Relaxed structures from a DFT study of the aqueous equilibrium [VO(H2O)5]²⁺ ⇌ [VO(OH)(H2O)4]⁺ + H⁺

They can include metastable forms and fragments. Learned potentials proposed many of the starting structures.

A dissolved species (10 H, 6 O and 1 V atoms, charge +2, doublet), relaxed in B3LYP-D4 in a continuum of water:
17
pbc="F F F"
V -0.587 -0.375 0.121
O 1.126 0.956 -0.371
O -1.593 1.123 -0.845
O 0.919 -1.487 0.943
O -1.803 -1.314 0.455
O -0.155 -1.167 -1.73
O -0.666 0.764 1.833
H 2.054 0.807 -0.133
H 1.074 1.816 -0.816
H -1.632 2.002 -0.428
H -1.411 1.263 -1.791
H 1.581 -1.874 0.344
H 1.403 -1.117 1.702
H 0.703 -0.917 -2.116
H -0.244 -2.13 -1.841
H 0.095 1.346 2.007
H -0.866 0.304 2.667

A dissolved species (8 H, 5 O and 1 V atoms, charge +2, doublet), relaxed in B3LYP-D4 in a continuum of water:
14
pbc="F F F"
V 0.122 0.025 -0.306
O 0.209 -1.917 0.23
O 1.652 0.264 0.989
O -0.414 1.875 0.29
O 0.7 0.144 -1.749
O -1.863 -0.296 -0.472
H -0.363 -2.573 -0.208
H 1.069 -2.348 0.387
H 2.333 -0.426 1.087
H 2.105 1.124 1.058
H -1.179 2.323 -0.114
H 0.265 2.556 0.449
H -2.196 -1.149 -0.805
H -2.442 0.398 -0.835

A dissolved species (10 H, 6 O and 1 V atoms, charge +2, doublet), relaxed in B3LYP-D4 in a continuum of water:
17
pbc="F F F"
V -0.145 0.465 -0.504
O 1.432 -0.613 -1.234
O 1.159 1.656 0.555
O -1.636 1.143 0.726
O -0.361 1.442 -1.717
O 0.153 -0.914 1.21
O -1.44 -1.006 -1.135
H 1.294 -1.557 -1.425
H 2.292 -0.535 -0.786
H 1.793 2.19 0.046
H 1.659 1.233 1.275
H -1.387 1.558 1.57
H -2.388 0.552 0.907
H 0.818 -1.617 1.267
H -0.373 -0.942 2.024
H -1.49 -1.185 -2.09
H -1.379 -1.869 -0.688

A dissolved species (10 H, 6 O and 1 V atoms, charge +2, doublet), relaxed in B3LYP-D4 in a continuum of water:
17
pbc="F F F"
V -0.342 -0.359 0.488
O -2.004 0.308 -0.529
O -1.107 -1.17 1.597
O 0.726 0.79 -1.081
O -0.103 -1.849 -0.892
O -0.269 1.461 1.421
O 1.566 -0.765 1.149
H 2.281 -0.211 0.789
H -2.757 -0.303 -0.605
H 0.793 -2.198 -1.043
H 0.601 1.835 1.641
H 1.103 0.427 -1.897
H -1.85 0.677 -1.416
H 0.987 1.722 -1.028
H -0.519 -1.744 -1.765
H -0.81 2.186 1.061
H 1.703 -0.809 2.112

A dissolved species (10 H, 6 O and 1 V atoms, charge +2, doublet), relaxed in B3LYP-D4 in a continuum of water:
17
pbc="F F F"
V -0.516 -0.406 -0.221
O 1.034 -1.731 -0.39
O -1.686 -1.321 -0.737
O -0.647 -0.923 1.768
O 1.127 0.885 0.52
O -1.585 1.298 0.159
O -0.008 0.405 -2.046
H 1.445 -2.061 0.427
H 1.756 -1.519 -1.008
H -0.221 -0.324 2.406
H -1.529 -1.134 2.121
H 1.064 1.832 0.719
H 2.062 0.635 0.579
H -1.464 2.06 -0.433
H -1.603 1.644 1.068
H 0.868 0.827 -2.106
H -0.097 -0.169 -2.826

A dissolved species (10 H, 6 O and 1 V atoms, charge +2, doublet), relaxed in B3LYP-D4 in a continuum of water:
17
pbc="F F F"
V -0.166 0.436 -0.515
O 1.409 -0.647 -1.243
O 1.137 1.625 0.549
O -1.663 1.118 0.709
O -0.376 1.417 -1.725
O 0.115 -0.959 1.208
O -1.454 -1.042 -1.133
H 1.275 -1.595 -1.416
H 2.273 -0.557 -0.803
H 1.706 2.23 0.043
H 1.705 1.19 1.209
H -1.412 1.534 1.553
H -2.411 0.525 0.895
H 0.959 -1.423 1.333
H -0.2 -0.718 2.094
H -1.497 -1.237 -2.086
H -1.401 -1.897 -0.671

A dissolved species (10 H, 6 O and 1 V atoms, charge +2, doublet), relaxed in B3LYP-D4 in a continuum of water:
17
pbc="F F F"
V -0.123 0.48 -0.484
O 1.457 -0.596 -1.211
O 1.181 1.656 0.588
O -1.612 1.168 0.745
O -0.34 1.456 -1.698
O 0.182 -0.895 1.251
O -1.42 -0.988 -1.122
H 1.321 -1.539 -1.408
H 2.314 -0.521 -0.756
H 1.816 2.197 0.088
H 1.679 1.222 1.303
H -1.358 1.578 1.59
H -2.365 0.579 0.93
H 0.652 -1.736 1.128
H -0.544 -1.075 1.87
H -1.515 -1.111 -2.082
H -1.325 -1.875 -0.732

A dissolved species with 12 outer waters (34 H, 18 O and 1 V atoms, charge +2, doublet), relaxed in B3LYP-D4 in a continuum of water:
53
pbc="F F F"
V -0.751 0.037 -1.924
O 0.706 -0.911 -3.025
O 0.574 1.535 -1.644
O -1.888 0.719 -0.386
O -1.53 0.713 -3.131
O 0.327 -0.969 -0.253
O -1.82 -1.734 -1.821
H 0.57 -1.889 -3.09
H 1.628 -0.789 -2.665
H 0.29 2.475 -1.783
H 1.317 1.49 -0.982
H -1.487 1.351 0.275
H -2.317 -0.022 0.13
H 0.94 -1.726 -0.377
H 0.561 -0.543 0.597
H -1.267 -2.527 -2.032
H -2.206 -1.872 -0.915
O 2.591 1.204 0.059
H 3.156 1.954 0.299
H 2.115 0.933 0.883
O 3.138 -0.711 -1.881
H 3.931 -0.506 -2.399
H 3.076 -0.019 -1.18
O 0.897 0.377 2.083
H 1.35 0.416 2.961
H 0.272 1.142 2.032
O -0.882 2.334 1.493
H -1.551 2.631 2.129
H -0.402 3.154 1.193
O -2.763 -1.532 0.689
H -3.689 -1.669 1.001
H -2.165 -1.659 1.468
O 2.18 0.362 4.49
H 2.633 1.191 4.714
H 1.573 0.21 5.232
O 0.428 4.507 0.6
H 0.267 4.454 -0.369
H 1.387 4.412 0.702
O -5.377 -1.866 1.457
H -5.593 -2.769 1.739
H -5.629 -1.31 2.212
O -0.206 4.067 -2.066
H -1.154 4.157 -2.26
H 0.249 4.512 -2.799
O 2.103 -3.011 -0.804
H 2.71 -2.338 -1.188
H 2.603 -3.478 -0.118
O 0.088 -3.509 -2.571
H 0.826 -3.594 -1.924
H 0.085 -4.311 -3.115
O -1.021 -1.635 2.803
H -0.537 -2.471 2.879
H -0.336 -0.967 2.58

A dissolved species with 12 outer waters (34 H, 18 O and 1 V atoms, charge +2, doublet), relaxed in B3LYP-D4 in a continuum of water:
53
pbc="F F F"
V -0.396 1.289 -1.652
O 1.254 0.193 -2.131
O 0.85 2.588 -0.718
O -2.01 1.939 -0.583
O -0.633 2.103 -2.989
O -0.095 0.167 0.435
O -1.421 -0.404 -2.106
H 1.115 -0.785 -2.011
H 2.067 0.447 -1.61
H 0.551 3.187 0.036
H 1.723 2.191 -0.466
H -1.908 2.159 0.389
H -2.767 1.305 -0.616
H 0.737 -0.375 0.51
H -0.01 0.848 1.12
H -0.891 -1.248 -2.009
H -2.304 -0.515 -1.666
O -4.235 3.659 2.744
H -4.245 4.006 3.65
H -5.001 3.064 2.702
O -2.133 -1.492 1.219
H -2.29 -1.408 2.172
H -1.403 -0.856 1.011
O 1.599 -3.321 2.446
H 2.26 -4.017 2.583
H 1.281 -3.095 3.335
O -1.904 2.507 2.009
H -1.717 1.749 2.584
H -2.763 2.894 2.326
O 3.067 1.094 -0.411
H 4.024 1.284 -0.574
H 3.011 0.325 0.191
O -3.64 -0.235 -0.638
H -4.556 -0.494 -0.817
H -3.322 -0.762 0.138
O 5.667 1.716 -0.945
H 6.182 1.964 -0.161
H 6.168 0.988 -1.346
O 2.169 -1.308 0.649
H 2.046 -1.984 1.356
H 2.161 -1.815 -0.178
O -0.419 -3.59 0.455
H -1.092 -2.947 0.77
H 0.274 -3.573 1.147
O 0.624 -4.071 -3.913
H -0.192 -4.56 -4.107
H 1.293 -4.761 -3.776
O 0.089 4.167 1.229
H 0.785 4.289 1.893
H -0.611 3.627 1.67
O 0.362 -2.323 -1.818
H 0.454 -2.989 -2.542
H 0.148 -2.82 -0.984

A dissolved species with 12 outer waters (34 H, 18 O and 1 V atoms, charge +2, doublet), relaxed in B3LYP-D4 in a continuum of water:
53
pbc="F F F"
V -1.754 0.26 -0.505
O -0.521 -0.539 -1.879
O -0.415 1.723 -0.12
O -2.624 0.748 1.286
O -2.733 1.085 -1.437
O -0.415 -1.022 0.898
O -2.884 -1.478 -0.568
H -0.579 -1.506 -2.116
H 0.431 -0.249 -1.968
H 0.106 2.145 -0.857
H 0.193 1.684 0.675
H -2.039 0.727 2.09
H -3.447 0.225 1.492
H 0.56 -0.911 0.722
H -0.527 -0.775 1.838
H -3.17 -1.716 -1.501
H -2.426 -2.291 -0.231
O -4.801 -0.803 1.386
H -4.878 -1.446 2.107
H -4.349 -1.282 0.66
O -0.796 -3.14 -2.458
H -0.87 -3.508 -1.548
H -0.08 -3.624 -2.897
O -1.269 -3.496 0.218
H -1.438 -4.173 0.89
H -0.791 -2.755 0.661
O 4.095 -2.493 0.994
H 4.648 -2.305 1.769
H 3.709 -3.365 1.178
O -0.791 0.491 3.214
H -0.875 0.545 4.177
H 0.013 1.004 2.955
O 2.2 -0.557 0.506
H 2.29 -0.288 -0.436
H 2.879 -1.25 0.681
O 1.293 1.594 1.9
H 1.821 0.858 1.51
H 1.883 2.379 1.965
O 1.99 0.315 -2.092
H 1.823 1.29 -2.156
H 2.497 0.064 -2.878
O 2.672 4.668 -0.677
H 3.568 4.75 -1.038
H 2.796 4.402 0.264
O 1.149 2.868 -1.96
H 1.723 3.553 -1.518
H 0.743 3.301 -2.727
O 2.882 3.865 1.982
H 3.794 3.702 2.276
H 2.544 4.543 2.59
O -3.336 -2.22 -3.062
H -4.015 -2.901 -3.186
H -2.478 -2.7 -3.072
